Relaxed structures from a DFT study of acac adsorbed on Si-terminated CoSi2(111) precovered with 4.0 Si per nm²

They can include metastable forms and reference structures, such as a clean host or a free molecule. Learned potentials proposed many of the starting structures, and made any amorphous part.

A slab (Co48Si102), relaxed in rev-vdW-DF2 with the first 72 atoms held:
150
Lattice="13.1029 0 0 -6.5515 11.3475 0 0 0 27.5" pbc="T T F"
Si 4.368 0 6
Si 10.919 0 6
Si 1.092 1.891 6
Si 7.643 1.891 6
Si -2.184 3.783 6
Si 4.368 3.783 6
Si 1.092 5.674 6
Si 7.643 5.674 6
Si -2.184 7.565 6
Si 4.368 7.565 6
Si -5.46 9.456 6
Si 1.092 9.456 6
Co 2.184 0 6.772
Co 8.735 0 6.772
Co -1.092 1.891 6.772
Co 5.46 1.891 6.772
Co 2.184 3.783 6.772
Co 8.735 3.783 6.772
Co -1.092 5.674 6.772
Co 5.459 5.674 6.772
Co -4.368 7.565 6.772
Co 2.184 7.565 6.772
Co -1.092 9.456 6.772
Co 5.459 9.456 6.772
Si 0 0 7.544
Si 6.551 0 7.544
Si 3.276 1.891 7.544
Si 9.827 1.891 7.544
Si 0 3.783 7.544
Si 6.551 3.783 7.544
Si -3.276 5.674 7.544
Si 3.276 5.674 7.544
Si 0 7.565 7.544
Si 6.551 7.565 7.544
Si -3.276 9.456 7.544
Si 3.276 9.456 7.544
Si 2.184 0 9.088
Si 8.735 0 9.088
Si -1.092 1.891 9.088
Si 5.46 1.891 9.088
Si 2.184 3.783 9.088
Si 8.735 3.783 9.088
Si -1.092 5.674 9.088
Si 5.459 5.674 9.088
Si -4.368 7.565 9.088
Si 2.184 7.565 9.088
Si -1.092 9.456 9.088
Si 5.459 9.456 9.088
Co 0 0 9.861
Co 6.551 0 9.861
Co 3.276 1.891 9.861
Co 9.827 1.891 9.861
Co 0 3.783 9.861
Co 6.551 3.783 9.861
Co -3.276 5.674 9.861
Co 3.276 5.674 9.861
Co 0 7.565 9.861
Co 6.551 7.565 9.861
Co -3.276 9.456 9.861
Co 3.276 9.456 9.861
Si 4.368 0 10.633
Si 10.919 0 10.633
Si 1.092 1.891 10.633
Si 7.643 1.891 10.633
Si -2.184 3.783 10.633
Si 4.368 3.783 10.633
Si 1.092 5.674 10.633
Si 7.643 5.674 10.633
Si -2.184 7.565 10.633
Si 4.368 7.565 10.633
Si -5.46 9.456 10.633
Si 1.092 9.456 10.633
Si 6.568 0.029 12.184
Si 3.276 1.897 12.177
Si 9.828 1.91 12.177
Si -0.018 3.796 12.181
Si 6.568 3.792 12.177
Si -3.275 5.676 12.174
Si 3.25 5.678 12.188
Si -0.012 7.561 12.178
Si 6.572 7.556 12.181
Si -3.273 9.443 12.178
Si 3.281 9.459 12.177
Si -6.534 11.327 12.188
Co 4.366 0.01 12.917
Co 10.918 0.002 12.92
Co 1.094 1.901 12.919
Co 4.37 3.783 12.92
Co 4.374 7.572 12.92
Co 1.101 9.46 12.917
Co 7.662 1.924 12.988
Co -2.198 3.804 12.967
Co 1.059 5.679 12.986
Co 7.669 5.673 12.966
Co -2.193 7.549 12.959
Co -5.439 9.43 12.986
Si -1.088 9.463 13.646
Si 8.745 0.013 13.698
Si -1.091 1.894 13.655
Si 5.466 1.907 13.698
Si 2.175 3.788 13.694
Si 5.462 5.675 13.655
Si 2.178 7.571 13.691
Si 5.469 9.451 13.694
Si -4.36 11.346 13.691
Si 8.747 3.802 13.811
Si -1.114 5.678 13.801
Si -4.353 7.548 13.801
Si 4.391 0.049 15.217
Si 1.124 1.858 15.218
Si 4.322 3.783 15.218
Si 4.322 7.576 15.219
Si 1.123 9.501 15.217
Si 4.391 11.308 15.218
Si 7.672 1.94 15.315
Si -2.171 3.762 15.273
Si 1.036 5.678 15.318
Si 7.619 5.675 15.273
Si -2.167 7.594 15.268
Si -5.428 9.41 15.318
Co -1.058 1.842 15.914
Co 5.4 5.679 15.915
Co -1.058 9.514 15.903
Co 8.76 0.016 15.999
Co 5.461 1.921 15.998
Co 2.164 3.777 15.995
Co 2.164 7.582 15.991
Co 5.465 9.436 15.995
Co -4.343 11.339 15.99
Co 8.76 3.825 16.206
Co -1.145 5.679 16.194
Co -4.336 7.521 16.195
Si 6.568 0.028 16.632
Si 3.252 5.681 16.628
Si -6.533 11.33 16.628
Si 9.905 1.809 16.722
Si 3.278 1.898 16.661
Si 0.036 3.683 16.717
Si 6.442 3.809 16.722
Si 6.448 7.546 16.718
Si 0.037 7.676 16.714
Si -3.198 9.544 16.713
Si 3.281 9.462 16.661
Si 9.827 5.672 16.833
Si 9.791 3.329 18.471
Si -1.222 4.541 18.466
Si 7.812 4.466 18.475
Si -1.222 6.822 18.464
Si 7.823 6.882 18.463
Si -3.311 8.033 18.468

A slab (Co48Si102), relaxed in rev-vdW-DF2 with the first 72 atoms held:
150
Lattice="13.1029 0 0 -6.5515 11.3475 0 0 0 27.5" pbc="T T F"
Si 4.368 0 6
Si 10.919 0 6
Si 1.092 1.891 6
Si 7.643 1.891 6
Si -2.184 3.783 6
Si 4.368 3.783 6
Si 1.092 5.674 6
Si 7.643 5.674 6
Si -2.184 7.565 6
Si 4.368 7.565 6
Si -5.46 9.456 6
Si 1.092 9.456 6
Co 2.184 0 6.772
Co 8.735 0 6.772
Co -1.092 1.891 6.772
Co 5.46 1.891 6.772
Co 2.184 3.783 6.772
Co 8.735 3.783 6.772
Co -1.092 5.674 6.772
Co 5.459 5.674 6.772
Co -4.368 7.565 6.772
Co 2.184 7.565 6.772
Co -1.092 9.456 6.772
Co 5.459 9.456 6.772
Si 0 0 7.544
Si 6.551 0 7.544
Si 3.276 1.891 7.544
Si 9.827 1.891 7.544
Si 0 3.783 7.544
Si 6.551 3.783 7.544
Si -3.276 5.674 7.544
Si 3.276 5.674 7.544
Si 0 7.565 7.544
Si 6.551 7.565 7.544
Si -3.276 9.456 7.544
Si 3.276 9.456 7.544
Si 2.184 0 9.088
Si 8.735 0 9.088
Si -1.092 1.891 9.088
Si 5.46 1.891 9.088
Si 2.184 3.783 9.088
Si 8.735 3.783 9.088
Si -1.092 5.674 9.088
Si 5.459 5.674 9.088
Si -4.368 7.565 9.088
Si 2.184 7.565 9.088
Si -1.092 9.456 9.088
Si 5.459 9.456 9.088
Co 0 0 9.861
Co 6.551 0 9.861
Co 3.276 1.891 9.861
Co 9.827 1.891 9.861
Co 0 3.783 9.861
Co 6.551 3.783 9.861
Co -3.276 5.674 9.861
Co 3.276 5.674 9.861
Co 0 7.565 9.861
Co 6.551 7.565 9.861
Co -3.276 9.456 9.861
Co 3.276 9.456 9.861
Si 4.368 0 10.633
Si 10.919 0 10.633
Si 1.092 1.891 10.633
Si 7.643 1.891 10.633
Si -2.184 3.783 10.633
Si 4.368 3.783 10.633
Si 1.092 5.674 10.633
Si 7.643 5.674 10.633
Si -2.184 7.565 10.633
Si 4.368 7.565 10.633
Si -5.46 9.456 10.633
Si 1.092 9.456 10.633
Si 6.565 0.022 12.182
Si 3.279 1.892 12.178
Si 9.82 1.899 12.175
Si 0 3.781 12.185
Si 6.563 3.794 12.175
Si 3.275 5.676 12.183
Si 9.824 5.673 12.176
Si -0.004 7.574 12.18
Si 6.556 7.56 12.18
Si -3.28 9.452 12.18
Si 3.277 9.468 12.184
Si -6.539 11.327 12.192
Co 4.366 0.004 12.915
Co 10.915 0.01 12.935
Co 1.103 1.883 12.934
Co 4.369 3.777 12.934
Co 10.909 3.784 12.938
Co 1.094 5.68 12.938
Co -2.198 7.561 12.938
Co 4.362 7.575 12.935
Co 1.104 9.471 12.939
Co 7.652 1.914 12.974
Co 7.662 5.682 12.967
Co 7.657 9.427 12.982
Si 8.741 0.016 13.742
Si -1.086 1.893 13.688
Si 5.465 1.894 13.712
Si 2.178 3.78 13.713
Si -1.092 5.676 13.707
Si 5.458 5.677 13.672
Si 2.173 7.574 13.718
Si -1.087 9.466 13.688
Si 5.459 9.456 13.702
Si -4.362 11.335 13.72
Si 8.739 3.798 13.777
Si -4.354 7.552 13.803
Si 4.376 0.022 15.204
Si 10.936 -0.001 15.239
Si 1.122 1.857 15.241
Si -2.169 3.759 15.226
Si 4.335 3.783 15.237
Si 1.109 5.663 15.242
Si -2.151 7.597 15.224
Si 4.308 7.582 15.242
Si 7.666 1.956 15.294
Si 7.604 5.691 15.274
Si 7.649 9.4 15.308
Si 1.093 9.494 15.256
Co 5.403 5.692 15.936
Co -1.056 1.877 15.976
Co 5.447 1.883 16.014
Co 2.169 3.764 16.036
Co -1.034 5.681 16.007
Co 2.128 7.583 16.04
Co -1.08 9.52 15.986
Co 5.44 9.454 15.999
Co -4.344 11.305 16.032
Co 8.757 0.046 16.061
Co 8.744 3.843 16.147
Co -4.309 7.527 16.213
Si 6.578 0.043 16.691
Si 3.273 1.878 16.692
Si 0 3.761 16.695
Si 6.438 3.784 16.722
Si -3.185 5.647 16.697
Si 3.254 5.682 16.661
Si 6.466 7.576 16.738
Si 3.265 9.472 16.678
Si -6.54 11.334 16.665
Si 9.899 1.873 16.78
Si -0.014 7.586 16.819
Si -3.222 9.493 16.775
Si 9.912 3.649 18.384
Si 7.794 4.518 18.444
Si -1.448 5.549 18.444
Si -3.069 7.543 18.382
Si -1.18 9.198 18.367
Si 7.809 6.946 18.537

A slab (Co48Si102), relaxed in rev-vdW-DF2 with the first 72 atoms held:
150
Lattice="13.1029 0 0 -6.5515 11.3475 0 0 0 27.5" pbc="T T F"
Si 4.368 0 6
Si 10.919 0 6
Si 1.092 1.891 6
Si 7.643 1.891 6
Si -2.184 3.783 6
Si 4.368 3.783 6
Si 1.092 5.674 6
Si 7.643 5.674 6
Si -2.184 7.565 6
Si 4.368 7.565 6
Si -5.46 9.456 6
Si 1.092 9.456 6
Co 2.184 0 6.772
Co 8.735 0 6.772
Co -1.092 1.891 6.772
Co 5.46 1.891 6.772
Co 2.184 3.783 6.772
Co 8.735 3.783 6.772
Co -1.092 5.674 6.772
Co 5.459 5.674 6.772
Co -4.368 7.565 6.772
Co 2.184 7.565 6.772
Co -1.092 9.456 6.772
Co 5.459 9.456 6.772
Si 0 0 7.544
Si 6.551 0 7.544
Si 3.276 1.891 7.544
Si 9.827 1.891 7.544
Si 0 3.783 7.544
Si 6.551 3.783 7.544
Si -3.276 5.674 7.544
Si 3.276 5.674 7.544
Si 0 7.565 7.544
Si 6.551 7.565 7.544
Si -3.276 9.456 7.544
Si 3.276 9.456 7.544
Si 2.184 0 9.088
Si 8.735 0 9.088
Si -1.092 1.891 9.088
Si 5.46 1.891 9.088
Si 2.184 3.783 9.088
Si 8.735 3.783 9.088
Si -1.092 5.674 9.088
Si 5.459 5.674 9.088
Si -4.368 7.565 9.088
Si 2.184 7.565 9.088
Si -1.092 9.456 9.088
Si 5.459 9.456 9.088
Co 0 0 9.861
Co 6.551 0 9.861
Co 3.276 1.891 9.861
Co 9.827 1.891 9.861
Co 0 3.783 9.861
Co 6.551 3.783 9.861
Co -3.276 5.674 9.861
Co 3.276 5.674 9.861
Co 0 7.565 9.861
Co 6.551 7.565 9.861
Co -3.276 9.456 9.861
Co 3.276 9.456 9.861
Si 4.368 0 10.633
Si 10.919 0 10.633
Si 1.092 1.891 10.633
Si 7.643 1.891 10.633
Si -2.184 3.783 10.633
Si 4.368 3.783 10.633
Si 1.092 5.674 10.633
Si 7.643 5.674 10.633
Si -2.184 7.565 10.633
Si 4.368 7.565 10.633
Si -5.46 9.456 10.633
Si 1.092 9.456 10.633
Si 6.56 0.006 12.177
Si 3.265 1.909 12.184
Si 9.841 1.885 12.186
Si -0.003 3.805 12.179
Si 6.546 3.792 12.182
Si 3.254 5.677 12.183
Si 9.823 5.678 12.18
Si -0.004 7.566 12.175
Si 6.575 7.571 12.173
Si -3.277 9.45 12.176
Si 3.29 9.456 12.171
Si -6.536 11.333 12.186
Co 4.363 0.017 12.927
Co 1.079 1.906 12.933
Co 7.645 1.899 12.937
Co -2.18 3.797 12.946
Co 4.351 3.793 12.947
Co 4.389 7.565 12.897
Co 1.113 9.459 12.935
Co 1.077 5.69 12.979
Co 7.644 5.685 12.955
Co -2.184 7.554 12.952
Co -5.446 9.442 12.989
Co 4.386 11.324 12.951
Si -1.085 9.469 13.648
Si 2.185 0.01 13.696
Si 8.75 0.016 13.717
Si 5.46 1.911 13.708
Si 12.005 1.89 13.698
Si 2.161 3.79 13.743
Si 8.739 3.786 13.719
Si 5.459 5.667 13.715
Si 2.191 7.568 13.712
Si -1.098 5.68 13.775
Si -4.35 7.559 13.78
Si 5.48 9.44 13.753
Si 4.369 7.545 15.114
Si 4.37 0.045 15.23
Si 1.064 1.871 15.234
Si 7.629 1.899 15.244
Si -2.162 3.772 15.234
Si 7.617 5.685 15.239
Si -2.125 7.621 15.246
Si 1.144 9.476 15.23
Si 4.313 3.793 15.251
Si 1.051 5.701 15.3
Si 7.665 9.406 15.319
Si 4.396 11.277 15.252
Co -1.033 9.52 15.911
Co 2.164 0.009 15.987
Co 8.748 0.033 16.038
Co 11.982 1.84 15.993
Co 5.437 1.932 16.026
Co 8.702 3.759 16.033
Co 2.288 7.578 16.038
Co 2.094 3.763 16.065
Co 5.401 5.709 16.051
Co 5.459 9.316 16.125
Co -1.126 5.716 16.161
Co -4.264 7.538 16.163
Si 6.559 0.051 16.664
Si 3.252 1.895 16.682
Si 9.825 1.893 16.695
Si 6.518 3.796 16.69
Si 3.205 5.588 16.687
Si 9.809 5.608 16.702
Si 0.112 7.67 16.692
Si 3.242 9.542 16.711
Si -3.206 9.586 16.702
Si 6.541 11.313 16.675
Si -0.055 3.695 16.813
Si 6.644 7.47 16.825
Si 4.318 7.549 17.851
Si -1.598 4.67 18.375
Si -3.172 8.089 18.448
Si 8.985 4.139 18.473
Si 8.196 6.594 18.457
Si -1.079 6.905 18.51

A slab (Co48Si102), relaxed in rev-vdW-DF2 with the first 72 atoms held:
150
Lattice="13.1029 0 0 -6.5515 11.3475 0 0 0 27.5" pbc="T T F"
Si 4.368 0 6
Si 10.919 0 6
Si 1.092 1.891 6
Si 7.643 1.891 6
Si -2.184 3.783 6
Si 4.368 3.783 6
Si 1.092 5.674 6
Si 7.643 5.674 6
Si -2.184 7.565 6
Si 4.368 7.565 6
Si -5.46 9.456 6
Si 1.092 9.456 6
Co 2.184 0 6.772
Co 8.735 0 6.772
Co -1.092 1.891 6.772
Co 5.46 1.891 6.772
Co 2.184 3.783 6.772
Co 8.735 3.783 6.772
Co -1.092 5.674 6.772
Co 5.459 5.674 6.772
Co -4.368 7.565 6.772
Co 2.184 7.565 6.772
Co -1.092 9.456 6.772
Co 5.459 9.456 6.772
Si 0 0 7.544
Si 6.551 0 7.544
Si 3.276 1.891 7.544
Si 9.827 1.891 7.544
Si 0 3.783 7.544
Si 6.551 3.783 7.544
Si -3.276 5.674 7.544
Si 3.276 5.674 7.544
Si 0 7.565 7.544
Si 6.551 7.565 7.544
Si -3.276 9.456 7.544
Si 3.276 9.456 7.544
Si 2.184 0 9.088
Si 8.735 0 9.088
Si -1.092 1.891 9.088
Si 5.46 1.891 9.088
Si 2.184 3.783 9.088
Si 8.735 3.783 9.088
Si -1.092 5.674 9.088
Si 5.459 5.674 9.088
Si -4.368 7.565 9.088
Si 2.184 7.565 9.088
Si -1.092 9.456 9.088
Si 5.459 9.456 9.088
Co 0 0 9.861
Co 6.551 0 9.861
Co 3.276 1.891 9.861
Co 9.827 1.891 9.861
Co 0 3.783 9.861
Co 6.551 3.783 9.861
Co -3.276 5.674 9.861
Co 3.276 5.674 9.861
Co 0 7.565 9.861
Co 6.551 7.565 9.861
Co -3.276 9.456 9.861
Co 3.276 9.456 9.861
Si 4.368 0 10.633
Si 10.919 0 10.633
Si 1.092 1.891 10.633
Si 7.643 1.891 10.633
Si -2.184 3.783 10.633
Si 4.368 3.783 10.633
Si 1.092 5.674 10.633
Si 7.643 5.674 10.633
Si -2.184 7.565 10.633
Si 4.368 7.565 10.633
Si -5.46 9.456 10.633
Si 1.092 9.456 10.633
Si 6.56 0.021 12.185
Si 3.284 1.883 12.172
Si 9.82 1.902 12.175
Si 0 3.782 12.181
Si 6.55 3.789 12.177
Si 3.275 5.683 12.176
Si 9.827 5.666 12.181
Si 0.005 7.573 12.186
Si 6.564 7.565 12.179
Si -3.281 9.448 12.172
Si 3.289 9.483 12.182
Si -6.538 11.329 12.183
Co 10.928 0.028 12.945
Co 1.106 1.881 12.914
Co 4.352 3.779 12.938
Co 1.099 5.674 12.948
Co -2.194 7.566 12.936
Co 4.367 7.581 12.928
Co 1.112 9.478 12.935
Co -2.189 11.339 12.937
Co 7.654 1.915 12.972
Co 10.916 3.777 12.953
Co 7.658 5.671 12.959
Co -5.448 9.441 12.982
Si 8.749 0.025 13.735
Si -1.075 1.897 13.724
Si 5.461 1.895 13.7
Si 2.173 3.78 13.727
Si -1.093 5.68 13.707
Si 5.455 5.678 13.661
Si 2.18 7.578 13.709
Si -1.078 9.457 13.685
Si 5.464 9.464 13.707
Si -4.354 11.322 13.74
Si 8.739 3.797 13.777
Si 8.738 7.552 13.771
Si 1.142 1.836 15.14
Si 10.956 0.025 15.245
Si 4.313 3.766 15.235
Si 10.927 3.753 15.236
Si -2.19 7.607 15.226
Si 4.328 7.574 15.225
Si 1.136 9.507 15.244
Si -2.169 11.345 15.237
Si 7.68 1.947 15.298
Si 1.114 5.667 15.251
Si 7.586 5.673 15.262
Si 7.671 9.406 15.306
Co 5.382 5.661 15.925
Co 5.478 1.877 15.989
Co -1.058 5.712 16.011
Co 2.17 7.575 16.029
Co -1.055 9.479 15.975
Co 5.432 9.451 15.998
Co 8.793 0.065 16.055
Co -0.972 1.892 16.063
Co 2.132 3.699 16.094
Co -4.355 11.337 16.096
Co 8.756 3.841 16.161
Co 8.735 7.51 16.158
Si 6.591 0.01 16.664
Si 3.371 1.869 16.696
Si 6.444 3.772 16.705
Si -0.039 3.866 16.672
Si -3.214 5.684 16.702
Si 3.241 5.665 16.671
Si 0.017 7.607 16.677
Si 6.424 7.566 16.711
Si 3.267 9.47 16.692
Si 6.539 11.262 16.672
Si 9.928 1.893 16.813
Si -3.193 9.462 16.793
Si 1.091 1.911 17.85
Si 9.912 3.722 18.39
Si -3.196 7.651 18.391
Si 7.74 4.456 18.479
Si -1.501 5.684 18.458
Si 7.751 6.868 18.458

A slab (C5Co48H7O2Si102), relaxed in rev-vdW-DF2 with the first 72 atoms held:
164
Lattice="13.1029 0 0 -6.5515 11.3475 0 0 0 30" pbc="T T F"
Si 4.368 0 6
Si 10.919 0 6
Si 1.092 1.891 6
Si 7.643 1.891 6
Si -2.184 3.783 6
Si 4.368 3.783 6
Si 1.092 5.674 6
Si 7.643 5.674 6
Si -2.184 7.565 6
Si 4.368 7.565 6
Si -5.46 9.456 6
Si 1.092 9.456 6
Co 2.184 0 6.772
Co 8.735 0 6.772
Co -1.092 1.891 6.772
Co 5.46 1.891 6.772
Co 2.184 3.783 6.772
Co 8.735 3.783 6.772
Co -1.092 5.674 6.772
Co 5.459 5.674 6.772
Co -4.368 7.565 6.772
Co 2.184 7.565 6.772
Co -1.092 9.456 6.772
Co 5.459 9.456 6.772
Si 0 0 7.544
Si 6.551 0 7.544
Si 3.276 1.891 7.544
Si 9.827 1.891 7.544
Si 0 3.783 7.544
Si 6.551 3.783 7.544
Si -3.276 5.674 7.544
Si 3.276 5.674 7.544
Si 0 7.565 7.544
Si 6.551 7.565 7.544
Si -3.276 9.456 7.544
Si 3.276 9.456 7.544
Si 2.184 0 9.088
Si 8.735 0 9.088
Si -1.092 1.891 9.088
Si 5.46 1.891 9.088
Si 2.184 3.783 9.088
Si 8.735 3.783 9.088
Si -1.092 5.674 9.088
Si 5.459 5.674 9.088
Si -4.368 7.565 9.088
Si 2.184 7.565 9.088
Si -1.092 9.456 9.088
Si 5.459 9.456 9.088
Co 0 0 9.861
Co 6.551 0 9.861
Co 3.276 1.891 9.861
Co 9.827 1.891 9.861
Co 0 3.783 9.861
Co 6.551 3.783 9.861
Co -3.276 5.674 9.861
Co 3.276 5.674 9.861
Co 0 7.565 9.861
Co 6.551 7.565 9.861
Co -3.276 9.456 9.861
Co 3.276 9.456 9.861
Si 4.368 0 10.633
Si 10.919 0 10.633
Si 1.092 1.891 10.633
Si 7.643 1.891 10.633
Si -2.184 3.783 10.633
Si 4.368 3.783 10.633
Si 1.092 5.674 10.633
Si 7.643 5.674 10.633
Si -2.184 7.565 10.633
Si 4.368 7.565 10.633
Si -5.46 9.456 10.633
Si 1.092 9.456 10.633
Si 6.575 0.033 12.187
Si 3.271 1.897 12.181
Si 9.824 1.9 12.174
Si -0.017 3.788 12.178
Si 6.567 3.789 12.18
Si 3.26 5.669 12.188
Si 9.825 5.674 12.178
Si -0.017 7.561 12.179
Si 6.577 7.551 12.183
Si -3.281 9.467 12.172
Si 3.282 9.451 12.177
Si -6.535 11.333 12.182
Co 4.375 0.018 12.917
Co 1.093 1.898 12.946
Co 4.368 3.778 12.932
Co 10.898 3.789 12.949
Co -2.214 7.575 12.933
Co 4.374 7.558 12.915
Co 1.102 9.457 12.919
Co 4.363 11.345 12.917
Co 7.668 1.93 13.008
Co 1.077 5.676 12.963
Co 7.671 5.663 12.985
Co -5.441 9.437 12.992
Si 12.007 1.887 13.649
Si -1.089 9.467 13.647
Si 2.195 -0.001 13.688
Si 8.743 0.007 13.697
Si 5.469 1.908 13.704
Si 2.172 3.788 13.716
Si -1.116 5.683 13.712
Si 5.464 5.671 13.666
Si 2.18 7.566 13.694
Si 5.467 9.446 13.664
Si 8.761 3.802 13.834
Si 8.737 7.555 13.803
Si 4.412 0.051 15.216
Si 4.316 3.781 15.234
Si -2.19 7.614 15.228
Si 4.317 7.552 15.214
Si 1.123 9.488 15.22
Si 4.383 11.298 15.218
Si 1.127 1.862 15.273
Si 7.699 1.962 15.344
Si -2.142 3.744 15.262
Si 1.054 5.677 15.294
Si 7.631 5.664 15.297
Si -5.433 9.425 15.34
Co 12.058 1.803 15.906
Co 5.409 5.664 15.93
Co 5.447 9.422 15.938
Co -1.053 9.502 15.912
Co 8.754 0.009 15.993
Co 5.483 1.93 16.004
Co 2.155 3.78 16.03
Co -1.128 5.697 16.002
Co 2.157 7.574 16.005
Co -4.314 11.339 15.97
Co 8.741 7.535 16.198
Co 8.837 3.841 16.257
Si 6.567 0.022 16.63
Si 3.257 5.683 16.645
Si 3.287 9.45 16.645
Si 9.919 1.784 16.727
Si 3.297 1.893 16.663
Si -0.025 3.741 16.72
Si 0.013 7.64 16.719
Si 6.438 7.555 16.719
Si -3.183 9.531 16.729
Si 6.577 11.272 16.707
Si 6.473 3.807 16.753
Si -3.209 5.729 16.789
Si -1.3 6.546 18.338
Si -3.28 7.932 18.434
O -6.196 10.889 18.431
Si 9.816 3.238 18.528
Si 7.893 4.487 18.451
Si 7.783 6.9 18.496
H -0.651 1.785 18.68
Si -1.13 4.289 18.734
C 0.498 0.252 19.514
C -0.036 1.546 19.554
O -0.374 3.761 20.235
C 0.174 2.576 20.459
H -5.371 9.826 20.459
H -4.2 11.155 20.454
C -5.271 10.912 20.584
H 1.991 2.072 21.504
H -5.577 11.206 21.593
C 1.014 2.535 21.697
H 1.164 3.557 22.062
H 0.518 1.953 22.489

A slab (C5Co48H7O2Si102), relaxed in rev-vdW-DF2 with the first 72 atoms held:
164
Lattice="13.1029 0 0 -6.5515 11.3475 0 0 0 30" pbc="T T F"
Si 4.368 0 6
Si 10.919 0 6
Si 1.092 1.891 6
Si 7.643 1.891 6
Si -2.184 3.783 6
Si 4.368 3.783 6
Si 1.092 5.674 6
Si 7.643 5.674 6
Si -2.184 7.565 6
Si 4.368 7.565 6
Si -5.46 9.456 6
Si 1.092 9.456 6
Co 2.184 0 6.772
Co 8.735 0 6.772
Co -1.092 1.891 6.772
Co 5.46 1.891 6.772
Co 2.184 3.783 6.772
Co 8.735 3.783 6.772
Co -1.092 5.674 6.772
Co 5.459 5.674 6.772
Co -4.368 7.565 6.772
Co 2.184 7.565 6.772
Co -1.092 9.456 6.772
Co 5.459 9.456 6.772
Si 0 0 7.544
Si 6.551 0 7.544
Si 3.276 1.891 7.544
Si 9.827 1.891 7.544
Si 0 3.783 7.544
Si 6.551 3.783 7.544
Si -3.276 5.674 7.544
Si 3.276 5.674 7.544
Si 0 7.565 7.544
Si 6.551 7.565 7.544
Si -3.276 9.456 7.544
Si 3.276 9.456 7.544
Si 2.184 0 9.088
Si 8.735 0 9.088
Si -1.092 1.891 9.088
Si 5.46 1.891 9.088
Si 2.184 3.783 9.088
Si 8.735 3.783 9.088
Si -1.092 5.674 9.088
Si 5.459 5.674 9.088
Si -4.368 7.565 9.088
Si 2.184 7.565 9.088
Si -1.092 9.456 9.088
Si 5.459 9.456 9.088
Co 0 0 9.861
Co 6.551 0 9.861
Co 3.276 1.891 9.861
Co 9.827 1.891 9.861
Co 0 3.783 9.861
Co 6.551 3.783 9.861
Co -3.276 5.674 9.861
Co 3.276 5.674 9.861
Co 0 7.565 9.861
Co 6.551 7.565 9.861
Co -3.276 9.456 9.861
Co 3.276 9.456 9.861
Si 4.368 0 10.633
Si 10.919 0 10.633
Si 1.092 1.891 10.633
Si 7.643 1.891 10.633
Si -2.184 3.783 10.633
Si 4.368 3.783 10.633
Si 1.092 5.674 10.633
Si 7.643 5.674 10.633
Si -2.184 7.565 10.633
Si 4.368 7.565 10.633
Si -5.46 9.456 10.633
Si 1.092 9.456 10.633
Si 6.565 0.03 12.186
Si 3.272 1.897 12.18
Si 9.823 1.896 12.175
Si -0.011 3.787 12.177
Si 6.568 3.791 12.179
Si -3.276 5.673 12.178
Si 3.269 5.678 12.185
Si -0.012 7.569 12.175
Si 6.57 7.558 12.18
Si -3.282 9.465 12.175
Si 3.278 9.455 12.178
Si -6.536 11.327 12.191
Co 4.363 0.015 12.926
Co 1.095 1.891 12.939
Co 4.373 3.78 12.926
Co 10.902 3.784 12.949
Co -2.208 7.574 12.933
Co 4.374 7.571 12.929
Co 1.099 9.465 12.926
Co 4.364 11.342 12.923
Co 7.662 1.924 12.996
Co 1.086 5.682 12.951
Co 7.669 5.672 12.971
Co -5.443 9.435 12.991
Si 8.742 0.011 13.711
Si 5.467 1.904 13.706
Si 12.008 1.887 13.66
Si 2.173 3.788 13.693
Si -1.106 5.684 13.698
Si 5.464 5.675 13.664
Si 2.178 7.574 13.702
Si 5.468 9.449 13.703
Si -1.091 9.469 13.659
Si -4.36 11.343 13.719
Si 8.751 3.803 13.81
Si -4.361 7.553 13.8
Si 4.388 0.043 15.228
Si 4.319 3.782 15.226
Si -2.18 7.613 15.23
Si 4.319 7.577 15.229
Si 1.113 9.497 15.229
Si 4.382 11.307 15.219
Si 1.115 1.862 15.254
Si 7.677 1.959 15.326
Si -2.158 3.761 15.255
Si 1.068 5.684 15.28
Si 7.614 5.676 15.28
Si -5.428 9.4 15.329
Co 12.032 1.828 15.92
Co 5.398 5.676 15.925
Co -1.065 9.506 15.926
Co 8.752 0.025 16.017
Co 5.461 1.922 16.007
Co 2.153 3.774 15.992
Co -1.091 5.704 15.983
Co 2.152 7.59 16.015
Co 5.455 9.438 16.005
Co -4.336 11.323 16.029
Co 8.783 3.849 16.206
Co 8.757 7.506 16.199
Si 6.561 0.026 16.637
Si 3.244 5.683 16.615
Si -6.534 11.322 16.636
Si 3.275 1.899 16.669
Si -0.036 3.734 16.716
Si 6.465 3.809 16.729
Si 6.442 7.554 16.74
Si 3.274 9.466 16.669
Si 9.897 1.81 16.75
Si -3.183 5.692 16.773
Si 0.007 7.648 16.754
Si -3.195 9.507 16.759
Si 9.941 3.533 18.343
Si -1.325 6.404 18.299
Si 7.816 6.801 18.439
Si 7.806 4.379 18.55
Si -3.271 7.886 18.469
Si -0.722 4.206 18.932
H 3.572 4.494 19.105
O 0.884 4.637 19.699
H 12.143 0.203 19.782
C 1.782 3.721 19.934
C 1.43 2.368 20.052
O -0.891 2.851 20.08
C 3.181 4.199 20.098
H 2.213 1.621 20.178
C 0.101 1.988 20.21
H 3.837 3.428 20.518
C -0.317 0.609 20.581
H 3.195 5.104 20.723
H -6.009 11.292 20.725
H 12.176 0.64 21.497
